Relaxed structures: Fe7Rh

In Fe7Rh, one Rh atom in 4 was replaced by Mn, Co or Ru. All runs used one cell of 32 atoms, in which the atoms and the lattice relaxed.

Fe7Rh (Im-3m), spin-polarized, relaxed in PBEsol:
{"group": "Im-3m", "cell": {"a": 5.699}, "sites": [["Fe", "6b", 0, 0, 0.5], ["Fe", "8c", 0.25, 0.25, 0.25], ["Rh", "2a", 0, 0, 0]]}

Mn substituting for Rh in Fe7Rh (Im-3m), 1 in 4, spin-polarized, relaxed in PBEsol:
{"group": "Fm-3m", "cell": {"a": 11.327}, "sites": [["Fe", "24d", 0, 0.25, 0.25], ["Fe", "24e", 0, 0, 0.249], ["Fe", "32f", 0.1224, 0.1224, 0.1224], ["Fe", "32f", 0.1252, 0.1252, 0.3748], ["Mn", "4a", 0, 0, 0], ["Rh", "4b", 0, 0, 0.5], ["Rh", "8c", 0.25, 0.25, 0.25]]}

Mn substituting for Rh in Fe7Rh (Im-3m), 1 in 4, spin-polarized, relaxed in r2SCAN:
{"group": "Fm-3m", "cell": {"a": 11.592}, "sites": [["Fe", "24d", 0, 0.25, 0.25], ["Fe", "24e", 0, 0, 0.2457], ["Fe", "32f", 0.125, 0.125, 0.125], ["Fe", "32f", 0.1253, 0.1253, 0.3747], ["Mn", "4a", 0, 0, 0], ["Rh", "4b", 0, 0, 0.5], ["Rh", "8c", 0.25, 0.25, 0.25]]}

Co substituting for Rh in Fe7Rh (Im-3m), 1 in 4, spin-polarized, relaxed in PBEsol:
{"group": "Fm-3m", "cell": {"a": 11.344}, "sites": [["Co", "4a", 0, 0, 0], ["Fe", "24d", 0, 0.25, 0.25], ["Fe", "24e", 0, 0, 0.2494], ["Fe", "32f", 0.1227, 0.1227, 0.1227], ["Fe", "32f", 0.1253, 0.1253, 0.3747], ["Rh", "4b", 0, 0, 0.5], ["Rh", "8c", 0.25, 0.25, 0.25]]}

Co substituting for Rh in Fe7Rh (Im-3m), 1 in 4, spin-polarized, relaxed in r2SCAN:
{"group": "Fm-3m", "cell": {"a": 11.552}, "sites": [["Co", "4a", 0, 0, 0], ["Fe", "24d", 0, 0.25, 0.25], ["Fe", "24e", 0, 0, 0.2495], ["Fe", "32f", 0.1225, 0.1225, 0.1225], ["Fe", "32f", 0.1254, 0.1254, 0.3746], ["Rh", "4b", 0, 0, 0.5], ["Rh", "8c", 0.25, 0.25, 0.25]]}

Ru substituting for Rh in Fe7Rh (Im-3m), 1 in 4, spin-polarized, relaxed in PBEsol:
{"group": "Fm-3m", "cell": {"a": 11.384}, "sites": [["Fe", "24d", 0, 0.25, 0.25], ["Fe", "24e", 0, 0, 0.2498], ["Fe", "32f", 0.1245, 0.1245, 0.1245], ["Fe", "32f", 0.125, 0.125, 0.375], ["Rh", "4b", 0, 0, 0.5], ["Rh", "8c", 0.25, 0.25, 0.25], ["Ru", "4a", 0, 0, 0]]}

Ru substituting for Rh in Fe7Rh (Im-3m), 1 in 4, spin-polarized, relaxed in r2SCAN:
{"group": "Fm-3m", "cell": {"a": 11.598}, "sites": [["Fe", "24d", 0, 0.25, 0.25], ["Fe", "24e", 0, 0, 0.2494], ["Fe", "32f", 0.1248, 0.1248, 0.1248], ["Fe", "32f", 0.125, 0.125, 0.375], ["Rh", "4b", 0, 0, 0.5], ["Rh", "8c", 0.25, 0.25, 0.25], ["Ru", "4a", 0, 0, 0]]}
